Relaxed structures from a DFT study of these cases:
- tetrakis(dimethylamido)hafnium adsorbed on a full inhibitor layer of bis(dimethylamino)dimethylsilane (bound by SiMe2(NMe2)2 + H* → SiC4H12N* + C2H7N; 1.4 per nm²) on Cu2O(100) with 5.6 bridging OH per nm² (a model of copper's native oxide)
- the reaction O-H* + Hf(NMe2)4 → O-Hf(NMe2)3* + HNMe2 (Hf(NMe2)4 = tetrakis(dimethylamido)hafnium) at a full inhibitor layer of bis(dimethylamino)dimethylsilane (bound by SiMe2(NMe2)2 + H* → SiC4H12N* + C2H7N; 1.4 per nm²) on Cu2O(100) with 5.6 bridging OH per nm² (a model of copper's native oxide)
- the reaction O-[C4H12NSi]* + Hf(NMe2)4 → O-Hf(NMe2)3* + [C4H12NSi]NMe2 (Hf(NMe2)4 = tetrakis(dimethylamido)hafnium) at a full inhibitor layer of bis(dimethylamino)dimethylsilane (bound by SiMe2(NMe2)2 + H* → SiC4H12N* + C2H7N; 1.4 per nm²) on Cu2O(100) with 5.6 bridging OH per nm² (a model of copper's native oxide)
- the reaction Hf(NMe2)4 → Hf(NMe2)3* + NMe2* (Hf(NMe2)4 = tetrakis(dimethylamido)hafnium) at a full inhibitor layer of bis(dimethylamino)dimethylsilane (bound by SiMe2(NMe2)2 + H* → SiC4H12N* + C2H7N; 1.4 per nm²) on Cu2O(100) with 5.6 bridging OH per nm² (a model of copper's native oxide)
- tetrakis(dimethylamido)hafnium adsorbed on a full inhibitor layer of bis(dimethylamino)dimethylsilane (bound by SiMe2(NMe2)2 + H* → SiC4H12N* + C2H7N; 1.4 per nm²), less one molecule per cell, on Cu2O(100) with 5.6 bridging OH per nm² (a model of copper's native oxide)
- the reaction O-H* + Hf(NMe2)4 → O-Hf(NMe2)3* + HNMe2 (Hf(NMe2)4 = tetrakis(dimethylamido)hafnium) at a full inhibitor layer of bis(dimethylamino)dimethylsilane (bound by SiMe2(NMe2)2 + H* → SiC4H12N* + C2H7N; 1.4 per nm²), less one molecule per cell, on Cu2O(100) with 5.6 bridging OH per nm² (a model of copper's native oxide)
- the reaction Hf(NMe2)4 → Hf(NMe2)3* + NMe2* (Hf(NMe2)4 = tetrakis(dimethylamido)hafnium) at a full inhibitor layer of bis(dimethylamino)dimethylsilane (bound by SiMe2(NMe2)2 + H* → SiC4H12N* + C2H7N; 1.4 per nm²), less one molecule per cell, on Cu2O(100) with 5.6 bridging OH per nm² (a model of copper's native oxide)
- the reaction O-[C4H12NSi]* + Hf(NMe2)4 → O-Hf(NMe2)3* + [C4H12NSi]NMe2 (Hf(NMe2)4 = tetrakis(dimethylamido)hafnium) at a full inhibitor layer of bis(dimethylamino)dimethylsilane (bound by SiMe2(NMe2)2 + H* → SiC4H12N* + C2H7N; 1.4 per nm²), less one molecule per cell, on Cu2O(100) with 5.6 bridging OH per nm² (a model of copper's native oxide)

They can include metastable forms and reference structures, such as a clean host or a free molecule. Learned potentials proposed many of the starting structures, and made any amorphous part.

A slab (C16Cu64H62HfN6O40Si2), relaxed in r2SCAN+rVV10 with the first 56 atoms held:
191
Lattice="11.9648 0 0 0 11.9648 0 0 0 30" pbc="T T F"
H 2.984 0.804 6.008
H 8.967 0.816 6.012
H 5.975 3.802 6.002
H 11.955 3.81 6.005
H 2.991 6.791 6.003
H 8.97 6.787 6
H 5.982 9.79 6.003
H 11.963 9.783 6.015
O 5.976 2.989 6.521
O 11.957 2.994 6.521
O 2.989 5.976 6.522
O 8.971 5.975 6.521
O 5.98 8.975 6.521
O 11.962 8.967 6.53
O 2.984 11.954 6.526
O 8.966 11.963 6.525
Cu 1.565 0.014 7.71
Cu 4.402 0.014 7.711
Cu 7.549 0.019 7.712
Cu 10.384 0.017 7.71
Cu 1.411 3.013 7.706
Cu 4.558 3.011 7.706
Cu 7.394 3.013 7.707
Cu 10.54 3.014 7.707
Cu 1.57 6.001 7.707
Cu 4.406 5.999 7.709
Cu 7.552 5.999 7.706
Cu 10.388 6.001 7.708
Cu 1.416 8.988 7.714
Cu 4.563 8.997 7.707
Cu 7.397 8.995 7.708
Cu 10.542 8.988 7.713
O 5.975 0.001 8.656
O 2.984 2.989 8.651
O 8.967 2.991 8.653
O 5.98 5.982 8.652
O 11.962 5.983 8.652
O 2.992 8.972 8.655
O 8.968 8.971 8.656
O 11.957 11.963 8.655
Cu 2.983 1.487 9.713
Cu 5.978 1.505 9.71
Cu 8.969 1.488 9.714
Cu 11.959 1.503 9.708
Cu 2.985 4.491 9.708
Cu 5.98 4.481 9.716
Cu 8.97 4.493 9.71
Cu 11.96 4.482 9.714
Cu 2.989 7.469 9.715
Cu 5.978 7.486 9.708
Cu 8.969 7.469 9.718
Cu 11.961 7.485 9.71
Cu 2.986 10.476 9.71
Cu 5.977 10.463 9.717
Cu 8.969 10.476 9.71
Cu 11.958 10.46 9.715
O 8.849 0.003 10.788
O 6.108 2.978 10.803
O 11.836 2.988 10.806
O 2.811 5.979 10.754
O 9.02 5.989 10.775
O 0.038 8.969 10.794
O 6.081 8.974 10.787
O 3.129 11.956 10.795
Cu 7.376 5.948 11.589
Cu 10.427 0.015 11.729
Cu 4.368 5.91 11.688
Cu 1.432 2.915 11.803
Cu 4.54 2.893 11.778
Cu 1.58 8.928 11.821
Cu 1.568 11.963 11.776
Cu 7.57 3.189 11.944
Cu 1.379 5.859 11.887
Cu 10.48 5.94 11.884
Cu 7.581 8.939 11.877
Cu 10.513 8.878 11.887
Cu 4.655 8.976 11.948
Cu 7.408 11.903 11.942
Cu 10.399 3.224 11.978
Cu 4.574 11.885 11.968
O 11.961 0.028 12.736
O 5.891 5.913 12.663
O 2.997 2.85 12.789
O 3.087 8.938 12.894
O 11.905 5.791 13.024
O 9.051 8.818 12.974
O 8.961 3.555 13.144
O 6.016 11.761 13.142
Cu 6.01 7.631 13.548
Cu 3.095 4.439 13.727
Cu 5.85 4.375 13.657
Cu 0.232 7.462 13.704
Cu 0.151 10.435 13.695
Cu 9.099 10.514 13.667
Cu 3.042 1.33 13.843
Cu 0.143 1.503 13.818
Cu 9.056 1.825 13.762
Cu 8.388 5.241 13.812
Cu 3.407 7.397 13.844
Cu 6.29 9.977 13.805
Cu 2.954 10.518 13.83
Cu 5.897 1.453 13.909
Cu 0.246 4.227 13.942
H 8.454 7.611 13.888
O 7.851 7.011 14.424
O 9.228 0.179 14.575
O 0.315 8.958 14.76
O 5.732 3.009 14.879
O 3.36 5.874 14.866
O 2.865 11.906 15.034
H 10.041 0.185 15.1
O 0.278 2.806 15.124
H 10.505 5.972 15.418
H 4.122 5.637 15.45
H 1.137 2.715 15.557
H 9.959 7.64 15.633
Cu 7.173 8.374 15.61
H 3.586 11.704 15.68
H 5.082 10.177 16.03
C 10.41 6.794 16.155
H 8.627 10.607 16.191
H 7.02 5.767 16.325
H 7.048 11.374 16.296
H 2.703 7.674 16.409
Si 0.465 8.681 16.386
Si 5.705 3.235 16.508
H 2.786 9.44 16.523
H 8.143 3.641 16.569
H 0.601 5.235 16.626
N 11.688 7.156 16.715
O 4.687 10.738 16.714
H 3.485 2.229 16.795
N 5.178 4.886 16.845
H 10.572 10.262 16.761
C 7.757 10.744 16.837
H 7.769 1.96 16.92
H 9.704 6.448 16.924
C 2.244 8.555 16.867
H 0.176 11.058 16.913
H 4.744 1.036 17.043
C 7.452 2.989 17.112
C 6.251 5.843 17.097
H 5.847 6.865 17.085
C 4.471 2.075 17.244
N 7.145 9.447 17.198
C 11.582 10.15 17.161
C 0.382 6.035 17.352
H 3.212 4.498 17.511
H 9.144 8.712 17.484
H 2.509 11.428 17.551
H 8.095 11.269 17.738
C 4.09 5.07 17.811
H 3.813 6.128 17.842
H 1.319 6.341 17.811
H 2.386 8.492 17.946
C 8.171 8.729 17.985
H 11.708 5.603 18.134
H 6.73 5.691 18.075
H 7.574 3.183 18.181
H 7.87 7.698 18.173
H 11.508 10.085 18.248
H 4.367 2.181 18.327
Hf 5.3 10.172 18.62
C 2.474 11.669 18.611
H 2.269 0.784 18.707
H 6.437 0.924 18.734
H 4.37 4.77 18.829
H 8.324 9.23 18.951
H 1.606 11.152 19.053
N 3.698 11.299 19.276
C 6.916 0.558 19.645
H 7.993 0.782 19.563
N 4.78 8.457 19.654
H 6.724 7.643 19.815
N 6.662 11.114 19.829
H 5.425 6.454 19.94
H 3.056 7.246 19.936
H 2.771 9.003 19.957
C 5.712 7.486 20.188
C 3.474 8.221 20.241
H 6.523 1.154 20.485
C 3.626 11.701 20.667
H 3.475 0.824 20.766
C 7.273 10.627 21.043
H 8.37 10.732 21.021
H 7.041 9.574 21.206
H 2.778 11.221 21.183
H 4.537 11.434 21.204
H 5.756 7.542 21.288
H 3.533 8.207 21.341
H 6.92 11.185 21.926

A slab (C8Cu64H38N2O40Si2), relaxed in r2SCAN+rVV10 with the first 56 atoms held:
154
Lattice="11.9648 0 0 0 11.9648 0 0 0 27.5" pbc="T T F"
H 2.984 0.804 6.008
H 8.967 0.816 6.012
H 5.975 3.802 6.002
H 11.955 3.81 6.005
H 2.991 6.791 6.003
H 8.97 6.787 6
H 5.982 9.79 6.003
H 11.963 9.783 6.015
O 5.976 2.989 6.521
O 11.957 2.994 6.521
O 2.989 5.976 6.522
O 8.971 5.975 6.521
O 5.98 8.975 6.521
O 11.962 8.967 6.53
O 2.984 11.954 6.526
O 8.966 11.963 6.525
Cu 1.565 0.014 7.71
Cu 4.402 0.014 7.711
Cu 7.549 0.019 7.711
Cu 10.384 0.017 7.71
Cu 1.411 3.013 7.706
Cu 4.558 3.011 7.706
Cu 7.394 3.013 7.707
Cu 10.54 3.014 7.707
Cu 1.57 6.001 7.706
Cu 4.406 5.999 7.708
Cu 7.552 5.999 7.706
Cu 10.388 6.001 7.708
Cu 1.416 8.988 7.714
Cu 4.563 8.997 7.706
Cu 7.397 8.995 7.708
Cu 10.542 8.988 7.713
O 5.975 0.001 8.656
O 2.984 2.989 8.651
O 8.967 2.991 8.653
O 5.98 5.982 8.652
O 11.962 5.983 8.652
O 2.992 8.972 8.655
O 8.968 8.971 8.656
O 11.957 11.963 8.655
Cu 2.983 1.487 9.713
Cu 5.978 1.505 9.71
Cu 8.969 1.488 9.714
Cu 11.959 1.503 9.708
Cu 2.985 4.491 9.708
Cu 5.98 4.481 9.716
Cu 8.97 4.493 9.71
Cu 11.96 4.482 9.714
Cu 2.989 7.469 9.715
Cu 5.978 7.486 9.708
Cu 8.969 7.469 9.718
Cu 11.961 7.485 9.71
Cu 2.986 10.476 9.71
Cu 5.977 10.463 9.717
Cu 8.969 10.476 9.71
Cu 11.958 10.46 9.715
O 8.897 0 10.791
O 6.052 2.978 10.797
O 11.878 2.987 10.794
O 2.954 5.978 10.777
O 8.991 5.98 10.782
O 6.044 8.975 10.794
O 11.926 8.971 10.789
O 3.05 11.963 10.799
Cu 1.52 0.007 11.828
Cu 10.416 0.009 11.825
Cu 1.445 2.927 11.818
Cu 4.512 2.901 11.805
Cu 4.482 5.863 11.785
Cu 7.431 5.89 11.754
Cu 10.512 5.914 11.812
Cu 1.484 8.965 11.818
Cu 4.493 9.046 11.788
Cu 7.529 3.001 11.913
Cu 10.426 3.031 11.943
Cu 1.474 5.931 11.86
Cu 7.529 8.882 11.919
Cu 10.442 8.908 11.885
Cu 4.524 11.836 11.914
Cu 7.451 11.819 11.924
O 11.947 0.015 12.841
O 2.982 2.867 12.831
O 5.966 5.829 12.855
O 11.959 5.901 12.943
O 2.998 9.016 12.864
O 9.008 8.779 12.993
O 5.989 11.586 13.03
O 8.965 3.106 13.076
Cu 5.763 7.671 13.308
Cu 5.922 4.233 13.741
Cu 3.04 4.481 13.723
Cu 3.033 1.33 13.839
Cu 8.831 4.832 13.757
Cu 3.212 7.428 13.775
Cu 0.188 7.509 13.797
Cu 0.108 10.408 13.78
Cu 9.051 10.394 13.828
Cu 5.989 1.262 13.863
Cu 8.978 1.443 13.86
Cu 0.064 1.538 13.86
Cu 0.121 4.327 13.886
H 9.226 7.144 13.931
Cu 2.988 10.556 13.873
Cu 6.101 10.05 14.095
O 8.796 6.516 14.549
O 5.903 2.784 14.888
O 3.219 5.937 14.87
O 0.271 8.968 14.902
O 9.016 11.892 14.923
Cu 7.444 7.679 15.039
O 0.127 2.918 15.087
O 3.039 11.94 15.112
H 4.036 5.739 15.358
H 3.906 11.932 15.539
H 9.817 11.918 15.461
H 0.969 2.893 15.558
O 6.258 8.965 15.622
H 5.406 8.602 15.897
H 11.262 5.742 16.144
H 3.337 2.799 16.258
H 7.778 4.927 16.381
Si 6.071 3.108 16.492
H 8.508 3.326 16.45
H 0.983 6.178 16.477
H 2.647 7.83 16.519
H 2.764 9.596 16.51
Si 0.409 8.9 16.553
C 7.694 3.941 16.849
H 2.667 4.33 16.848
H 0.25 11.334 16.783
N 4.767 4.189 16.919
C 11.935 6.201 16.887
H 9.452 7.251 16.901
C 2.228 8.746 16.946
H 6.681 0.763 16.981
C 3.447 3.579 17.02
H 10.612 10.595 16.961
N 11.529 7.558 17.207
C 11.67 10.491 17.221
H 4.952 1.021 17.257
C 5.944 1.469 17.376
H 5.901 5.756 17.738
C 10.154 7.618 17.666
H 11.914 5.564 17.782
H 4.149 5.999 17.786
H 7.869 4.061 17.922
C 4.946 5.253 17.894
H 9.875 8.637 17.93
H 3.269 3.121 18.005
H 2.41 8.739 18.023
H 11.755 10.565 18.307
H 6.122 1.571 18.45
H 10.025 6.993 18.559
H 4.913 4.892 18.934

A slab (C16Cu64H62HfN6O40Si2), relaxed in r2SCAN+rVV10 with the first 56 atoms held:
191
Lattice="11.9648 0 0 0 11.9648 0 0 0 30" pbc="T T F"
H 2.984 0.804 6.008
H 8.967 0.816 6.012
H 5.975 3.802 6.002
H 11.955 3.81 6.005
H 2.991 6.791 6.003
H 8.97 6.787 6
H 5.982 9.79 6.003
H 11.963 9.783 6.015
O 5.976 2.989 6.521
O 11.957 2.994 6.521
O 2.989 5.976 6.522
O 8.971 5.975 6.521
O 5.98 8.975 6.521
O 11.962 8.967 6.53
O 2.984 11.954 6.526
O 8.966 11.963 6.525
Cu 1.565 0.014 7.71
Cu 4.402 0.014 7.711
Cu 7.549 0.019 7.712
Cu 10.384 0.017 7.71
Cu 1.411 3.013 7.706
Cu 4.558 3.011 7.706
Cu 7.394 3.013 7.707
Cu 10.54 3.014 7.707
Cu 1.57 6.001 7.707
Cu 4.406 5.999 7.709
Cu 7.552 5.999 7.706
Cu 10.388 6.001 7.708
Cu 1.416 8.988 7.714
Cu 4.563 8.997 7.707
Cu 7.397 8.995 7.708
Cu 10.542 8.988 7.713
O 5.975 0.001 8.656
O 2.984 2.989 8.651
O 8.967 2.991 8.653
O 5.98 5.982 8.652
O 11.962 5.983 8.652
O 2.992 8.972 8.655
O 8.968 8.971 8.656
O 11.957 11.963 8.655
Cu 2.983 1.487 9.713
Cu 5.978 1.505 9.71
Cu 8.969 1.488 9.714
Cu 11.959 1.503 9.708
Cu 2.985 4.491 9.708
Cu 5.98 4.481 9.716
Cu 8.97 4.493 9.71
Cu 11.96 4.482 9.714
Cu 2.989 7.469 9.715
Cu 5.978 7.486 9.708
Cu 8.969 7.469 9.718
Cu 11.961 7.485 9.71
Cu 2.986 10.476 9.71
Cu 5.977 10.463 9.717
Cu 8.969 10.476 9.71
Cu 11.958 10.46 9.715
O 9.003 -0.001 10.806
O 6.018 2.992 10.781
O 11.888 2.993 10.767
O 2.881 5.971 10.791
O 9.129 5.975 10.787
O 0.086 8.975 10.805
O 5.95 8.969 10.789
O 2.853 11.959 10.787
Cu 7.515 2.941 11.843
Cu 1.431 2.95 11.792
Cu 4.476 2.963 11.776
Cu 4.434 5.977 11.779
Cu 7.574 5.994 11.767
Cu 7.491 9.004 11.8
Cu 10.528 9.039 11.827
Cu 4.382 11.91 11.798
Cu 7.44 11.931 11.794
Cu 10.426 2.894 11.855
Cu 10.577 6.194 11.922
Cu 1.541 8.94 11.947
Cu 4.476 8.905 11.896
Cu 1.411 11.852 11.938
Cu 1.464 6.134 11.968
Cu 10.448 11.861 11.963
O 6.011 6.016 12.73
O 2.951 2.907 12.794
O 5.901 11.894 12.823
O 9.009 9.081 12.854
O 8.976 2.853 12.961
O 3.031 8.795 13.032
O 0.026 6.396 13.11
O 11.923 11.772 13.076
Cu 0 1.533 13.727
Cu 5.911 1.532 13.731
Cu 6.017 4.438 13.656
Cu 8.985 4.512 13.741
Cu 0.006 4.668 13.746
Cu 8.937 7.454 13.703
Cu 3.026 1.367 13.784
Cu 2.99 4.42 13.814
Cu 6.075 7.533 13.764
Cu 5.942 10.324 13.796
Cu 8.632 1.306 13.888
Cu 3.144 7.178 13.929
Cu 3.042 10.411 13.912
Cu 8.659 10.578 13.854
Cu 0.243 7.855 14.259
Cu 0.262 10.369 14.256
O 11.859 3.104 14.722
O 5.974 3.019 14.826
O 9.025 5.995 14.852
O 6.098 8.909 15.004
O 3.076 11.928 14.974
O 3.129 5.722 15.095
O 8.188 11.901 15.07
H 9.921 6.017 15.215
H 0.596 3.104 15.384
H 6.973 8.968 15.411
H 3.9 11.936 15.478
H 10.827 0.661 15.648
H 3.964 5.515 15.561
O 0.381 9.111 15.62
H 8.787 11.906 15.824
H 3.994 8.105 16.007
H 1.392 1.537 16.148
H 6.92 5.827 16.07
H 0.034 6.463 16.074
H 9.844 8.705 16.105
Si 6.087 3.188 16.449
H 8.437 4.006 16.497
H 4.831 10.433 16.533
H 10.437 11.104 16.469
C 10.932 0.112 16.605
H 8.525 7.636 16.624
H 8.363 2.253 16.66
H 10.97 5.144 16.689
H 2.426 7.618 16.656
H 5.659 6.795 16.831
H 5.673 0.841 16.895
H 4.141 1.727 16.9
N 5.344 4.704 16.909
C 6.23 5.867 16.918
C 3.33 8.196 16.881
C 7.882 3.187 16.962
C 11.573 6.011 16.979
C 9.34 8.271 16.977
N 0.337 11.877 16.985
C 1.073 1.144 17.127
C 5.184 1.763 17.227
N 3.023 9.567 17.186
H 10.371 0.688 17.366
Hf 1.059 10.006 17.375
C 4.206 10.345 17.436
H 0.455 5.621 17.549
H 0.478 1.917 17.64
H 8.915 9.086 17.567
H 1.981 0.97 17.709
H 3.844 7.71 17.729
H 6.834 5.921 17.836
H 3.937 11.339 17.793
Si 10.558 7.244 17.936
H 7.981 3.285 18.048
H 3.742 3.855 17.975
C 4.396 4.726 18.016
H 3.763 5.616 17.954
H 4.849 9.875 18.201
H 5.201 1.773 18.319
N 11.727 8.442 18.676
H 1.453 7.152 18.814
H 4.893 4.739 19
H 10.308 9.979 19.094
H 11.096 4.773 19.229
N 9.725 6.372 19.165
H 8.117 7.72 19.34
N 1.601 10.837 19.298
H 0.052 0.295 19.417
C 0.771 7.691 19.472
C 10.95 9.28 19.632
H 9.453 4.363 19.727
H 3.226 9.566 19.712
C 10.222 5.146 19.76
C 8.537 6.849 19.844
H 7.765 6.069 19.859
C 0.921 11.918 19.981
H 1.584 0.822 20.141
H 0.286 6.972 20.144
H 1.346 8.391 20.073
H 11.644 9.852 20.239
C 2.684 10.404 20.152
H 10.328 8.658 20.284
H 3.414 11.212 20.34
H 10.499 5.287 20.815
H 8.74 7.122 20.89
H 0.573 11.624 20.989
H 2.327 10.089 21.152

A slab (C10Cu64H44HfN4O40Si), relaxed in r2SCAN+rVV10 with the first 56 atoms held:
164
Lattice="11.9648 0 0 0 11.9648 0 0 0 30" pbc="T T F"
H 2.984 0.804 6.008
H 8.967 0.816 6.012
H 5.975 3.802 6.002
H 11.955 3.81 6.005
H 2.991 6.791 6.003
H 8.97 6.787 6
H 5.982 9.79 6.003
H 11.963 9.783 6.015
O 5.976 2.989 6.521
O 11.957 2.994 6.521
O 2.989 5.976 6.522
O 8.971 5.975 6.521
O 5.98 8.975 6.521
O 11.962 8.967 6.53
O 2.984 11.954 6.526
O 8.966 11.963 6.525
Cu 1.565 0.014 7.71
Cu 4.402 0.014 7.711
Cu 7.549 0.019 7.712
Cu 10.384 0.017 7.71
Cu 1.411 3.013 7.706
Cu 4.558 3.011 7.706
Cu 7.394 3.013 7.707
Cu 10.54 3.014 7.707
Cu 1.57 6.001 7.707
Cu 4.406 5.999 7.709
Cu 7.552 5.999 7.706
Cu 10.388 6.001 7.708
Cu 1.416 8.988 7.714
Cu 4.563 8.997 7.707
Cu 7.397 8.995 7.708
Cu 10.542 8.988 7.713
O 5.975 0.001 8.656
O 2.984 2.989 8.651
O 8.967 2.991 8.653
O 5.98 5.982 8.652
O 11.962 5.983 8.652
O 2.992 8.972 8.655
O 8.968 8.971 8.656
O 11.957 11.963 8.655
Cu 2.983 1.487 9.713
Cu 5.978 1.505 9.71
Cu 8.969 1.488 9.714
Cu 11.959 1.503 9.708
Cu 2.985 4.491 9.708
Cu 5.98 4.481 9.716
Cu 8.97 4.493 9.71
Cu 11.96 4.482 9.714
Cu 2.989 7.469 9.715
Cu 5.978 7.486 9.708
Cu 8.969 7.469 9.718
Cu 11.961 7.485 9.71
Cu 2.986 10.476 9.71
Cu 5.977 10.463 9.717
Cu 8.969 10.476 9.71
Cu 11.958 10.46 9.715
O 6.032 2.992 10.791
O 11.909 2.993 10.787
O 3.001 5.974 10.785
O 9.013 5.975 10.785
O 0.029 8.972 10.796
O 5.906 8.972 10.794
O 2.994 11.959 10.79
O 8.943 11.962 10.792
Cu 1.469 2.97 11.814
Cu 4.509 2.96 11.817
Cu 4.505 6.007 11.841
Cu 7.418 8.983 11.839
Cu 10.462 9 11.818
Cu 1.496 0.013 11.851
Cu 10.44 0.031 11.856
Cu 7.495 2.961 11.907
Cu 10.445 2.961 11.905
Cu 1.527 5.996 11.878
Cu 7.524 6.015 11.851
Cu 10.503 5.995 11.858
Cu 1.496 8.945 11.912
Cu 4.442 8.952 11.916
Cu 4.473 11.928 11.88
Cu 7.462 11.939 11.881
O 2.989 2.904 12.844
O 11.954 0.085 12.896
O 0.028 6.052 12.934
O 6.019 6.07 12.887
O 8.944 8.993 12.861
O 8.97 2.913 13.006
O 2.966 8.894 13.022
O 5.967 11.924 12.952
Cu 0.073 1.661 13.84
Cu 3.016 4.47 13.805
Cu 5.95 4.457 13.752
Cu 9.017 7.415 13.807
Cu 11.865 10.461 13.805
Cu 2.953 1.362 13.852
Cu 5.918 1.553 13.852
Cu 0.091 4.483 13.871
Cu 9.048 4.532 13.867
Cu 3.137 7.299 13.934
Cu 5.981 7.609 13.893
Cu 11.841 7.631 13.855
Cu 5.973 10.377 13.937
Cu 2.927 10.49 13.929
Cu 8.915 10.527 13.877
Cu 8.969 1.348 13.974
O 5.824 3.042 14.921
O 9.074 5.994 15.005
O 11.726 9.065 14.965
O 0.144 3.069 15.05
O 3.11 5.828 15.05
O 5.946 8.978 15.146
O 2.862 11.939 15.082
O 8.846 11.882 15.128
H 1.009 3.07 15.482
H 9.925 6.03 15.463
H 3.917 5.62 15.562
H 6.777 8.977 15.637
H 3.657 11.935 15.63
H 9.592 11.759 15.753
H 0.495 0.266 16.319
H 6.766 5.911 16.274
H 11.102 1.378 16.548
Si 5.896 3.233 16.55
H 8.241 4.031 16.585
H 1.823 7.588 16.575
H 8.753 9.31 16.598
H 8.147 2.28 16.741
H 8.359 7.584 16.717
H 3.122 8.783 16.707
H 5.414 6.849 16.916
Hf 11.476 9.484 16.868
C 11.655 0.549 17.01
H 5.442 0.884 17.044
H 3.919 1.789 16.981
N 5.144 4.756 16.973
C 7.685 3.219 17.061
C 6.003 5.935 17.058
C 4.956 1.824 17.328
C 2.286 8.313 17.252
C 8.793 8.432 17.267
N 10.793 11.377 17.303
N 10.161 8.167 17.676
N 1.328 9.292 17.724
H 3.482 5.699 17.84
H 9.109 0.553 17.908
H 0.164 0.942 17.923
H 3.416 3.941 17.86
C 4.083 4.795 17.972
H 6.517 6.012 18.029
H 9.899 6.094 18.004
H 7.811 3.312 18.144
H 2.717 7.751 18.094
H 8.142 8.657 18.127
H 2.746 10.795 18.171
C 9.773 11.724 18.279
H 4.948 1.876 18.419
C 10.269 6.997 18.514
H 9.156 10.857 18.519
C 1.928 10.232 18.647
H 11.31 6.827 18.794
H 4.472 4.799 19.001
H 1.19 10.952 19.005
H 10.224 0.121 19.214
H 9.682 7.105 19.439
H 2.349 9.718 19.522

A molecule (C6H18N2Si), relaxed in r2SCAN+rVV10:
27
C6H18N2Si
Si -0.133 0.242 -0.509
C 0.485 -0.343 -2.175
H 1.18 -1.181 -2.082
H -0.365 -0.687 -2.769
H 0.982 0.443 -2.748
C -1.25 1.721 -0.77
H -1.683 2.074 0.169
H -2.069 1.523 -1.464
H -0.662 2.541 -1.189
C -0.394 -2.16 0.81
N -1.04 -0.947 0.351
C -2.478 -1.083 0.278
H 0.684 -2.005 0.883
H -0.763 -2.443 1.804
H -0.577 -3.012 0.138
H -2.791 -1.863 -0.434
H -2.942 -0.145 -0.025
H -2.889 -1.357 1.257
C 2.552 0.925 -0.04
N 1.244 0.584 0.469
C 1.073 0.96 1.858
H 2.747 2.008 0.003
H 3.338 0.433 0.549
H 2.663 0.604 -1.074
H 1.815 0.456 2.492
H 0.082 0.669 2.207
H 1.192 2.043 2.012
